Relaxed structures: Al3Sc(111) on LaAlO3(10−10) (rhombohedral perovskite structure)

The metal film is strained to fit the substrate, and the learned potential PET-MAD placed it. DFT then relaxed the substrate's upper half and the film's two nearest planes, with the rest of the film rigid.

The substrate's slab alone (24 Al, 24 La and 72 O atoms), relaxed in r2SCAN+rVV10:
120
Lattice="-2.028 4.9542 0 -24.2049 -9.9083 0 0 0 29.8152" pbc="T T F"
O -21.245 -8.366 5.501
O -9.143 -3.412 5.501
O -16.99 -1.504 5.5
O -4.887 3.45 5.5
La -13.257 -5.385 6.414
La -21.306 -2.979 6.414
La -1.154 -0.43 6.414
La -9.204 1.975 6.414
O -20.53 -5.211 6.62
O -14.267 -3.25 6.619
O -8.427 -0.256 6.62
O -2.165 1.704 6.619
Al -16.201 -6.616 6.667
Al -24.27 -4.164 6.667
Al -4.099 -1.662 6.667
Al -12.167 0.79 6.667
O -24.778 -5.816 6.94
O -17.72 -5.791 6.939
O -12.676 -0.862 6.94
O -5.618 -0.837 6.939
O -23.637 -8.256 7.31
O -18.623 -3.253 7.312
O -11.534 -3.302 7.31
O -6.52 1.701 7.312
Al -19.168 -4.97 7.87
Al -13.128 -2.465 7.869
Al -7.066 -0.016 7.87
Al -1.026 2.49 7.869
La -22.152 -6.216 8.011
La -16.13 -3.669 8.011
La -10.05 -1.262 8.011
La -4.028 1.285 8.011
O -15.211 -5.984 8.05
O -23.121 -3.922 8.05
O -3.108 -1.03 8.05
O -11.018 1.033 8.05
O -19.656 -6.692 8.636
O -7.554 -1.738 8.636
O -14.684 -1.581 8.636
O -2.582 3.373 8.636
O -20.601 -4.134 8.993
O -13.562 -4.066 8.992
O -8.498 0.82 8.993
O -1.46 0.888 8.992
O -24.276 -6.815 9.473
O -18.064 -4.731 9.473
O -12.173 -1.861 9.473
O -5.961 0.223 9.473
La -23.248 -9.512 9.594
Al -14.108 -5.771 9.596
La -11.146 -4.558 9.594
Al -22.185 -3.3 9.596
La -19.222 -2.089 9.595
Al -2.006 -0.817 9.596
Al -10.082 1.654 9.596
La -7.12 2.866 9.595
O -21.715 -7.362 10.194
O -16.621 -2.546 10.194
O -9.612 -2.408 10.194
O -4.518 2.408 10.194
O -15.58 -4.996 10.493
O -22.691 -4.886 10.493
O -3.478 -0.042 10.493
O -10.588 0.069 10.494
Al -23.206 -6.616 11.062
La -20.122 -5.34 11.054
Al -17.161 -4.123 11.063
La -14.068 -2.871 11.053
Al -11.103 -1.662 11.062
La -8.02 -0.386 11.054
Al -5.059 0.831 11.063
La -1.965 2.083 11.053
O -19.253 -7.641 11.174
O -7.15 -2.687 11.174
O -15.061 -0.621 11.174
O -2.959 4.333 11.174
O -23.755 -8.322 11.652
O -11.653 -3.367 11.652
O -18.749 -3.293 11.652
O -6.646 1.661 11.652
O -24.654 -5.847 12.02
O -17.654 -5.688 12.02
O -12.552 -0.893 12.02
O -5.552 -0.734 12.02
O -22.101 -6.42 12.611
O -16.236 -3.489 12.611
O -9.998 -1.465 12.611
O -4.133 1.465 12.611
La -15.165 -6.162 12.652
La -23.212 -3.763 12.652
La -3.062 -1.208 12.652
La -11.11 1.191 12.652
Al -18.148 -7.412 12.781
Al -26.215 -4.964 12.78
Al -6.045 -2.458 12.781
Al -14.113 -0.01 12.78
O -20.727 -4.175 13.334
O -13.681 -4.126 13.333
O -8.625 0.779 13.334
O -1.579 0.828 13.333
O -19.591 -6.586 13.719
O -14.564 -1.611 13.719
O -7.489 -1.632 13.719
O -2.461 3.343 13.719
O -23.058 -9.129 14.036
Al -21.114 -5.766 13.984
O -10.955 -4.175 14.036
Al -15.073 -3.263 13.984
O -18.817 -2.229 14.036
Al -9.012 -0.812 13.984
Al -2.971 1.691 13.984
O -6.715 2.725 14.036
La -24.059 -6.998 14.245
La -18.037 -4.449 14.245
La -11.957 -2.044 14.245
La -5.935 0.505 14.245
O -22.36 -5.9 15.145
O -16.054 -4.043 15.144
O -10.257 -0.946 15.145
O -3.952 0.912 15.144

The strained film alone (60 Al and 20 Sc atoms), relaxed in r2SCAN+rVV10:
80
Lattice="-2.028 4.9542 0 -24.2049 -9.9083 0 0 0 29.8152" pbc="T T F"
Al -21.414 -4.56 17.131
Al -15.762 -4.56 17.131
Al -12.138 0.395 17.131
Al -6.485 0.395 17.131
Al -0.833 0.395 17.131
Al -20.619 -7.129 17.265
Sc -23.426 -6.946 17.348
Sc -17.774 -6.946 17.348
Al -24.218 -4.36 17.316
Al -18.566 -4.36 17.316
Al -12.914 -4.36 17.316
Al -16.995 -2.175 17.265
Al -11.343 -2.175 17.265
Al -5.691 -2.175 17.265
Sc -14.15 -1.992 17.348
Sc -8.498 -1.992 17.348
Al -9.29 0.594 17.316
Al -3.638 0.594 17.316
Al -2.066 2.779 17.265
Sc -4.874 2.962 17.348
Al -24.864 -7.937 19.64
Al -22.904 -5.287 19.63
Al -17.252 -5.287 19.63
Al -21.24 -2.983 19.64
Al -15.588 -2.983 19.64
Al -9.935 -2.983 19.64
Al -13.628 -0.333 19.63
Al -7.976 -0.333 19.63
Al -2.323 -0.333 19.63
Al -6.311 1.971 19.64
Al -22.002 -7.82 19.692
Sc -25.741 -5.399 19.701
Sc -20.089 -5.399 19.701
Sc -14.437 -5.399 19.701
Al -18.378 -2.865 19.692
Al -12.726 -2.865 19.692
Al -7.074 -2.865 19.692
Sc -10.813 -0.444 19.701
Sc -5.161 -0.445 19.701
Al -3.449 2.089 19.692
Al -23.444 -8.7 22.059
Al -24.459 -6.223 22.059
Al -21.632 -6.223 22.059
Al -18.806 -6.223 22.059
Al -15.98 -6.223 22.059
Sc -22.646 -3.746 22.059
Al -19.82 -3.746 22.059
Sc -16.994 -3.746 22.059
Al -14.168 -3.746 22.059
Sc -11.342 -3.746 22.059
Al -15.182 -1.269 22.059
Al -12.356 -1.269 22.059
Al -9.53 -1.269 22.059
Al -6.704 -1.269 22.059
Al -3.878 -1.269 22.059
Al -10.544 1.209 22.059
Sc -7.718 1.208 22.059
Al -4.892 1.208 22.059
Sc -2.066 1.208 22.059
Al -3.08 3.686 22.059
Sc -23.178 -7.048 24.414
Al -20.352 -7.048 24.414
Sc -17.526 -7.048 24.414
Al -24.192 -4.571 24.414
Al -21.366 -4.571 24.414
Al -18.54 -4.571 24.414
Al -15.714 -4.571 24.414
Al -12.888 -4.571 24.414
Al -16.728 -2.094 24.414
Sc -13.902 -2.094 24.414
Al -11.076 -2.094 24.414
Sc -8.25 -2.094 24.414
Al -5.424 -2.094 24.414
Al -12.09 0.383 24.414
Al -9.264 0.383 24.414
Al -6.438 0.383 24.414
Al -3.612 0.383 24.414
Al -0.786 0.383 24.414
Sc -4.626 2.86 24.414
Al -1.8 2.86 24.414
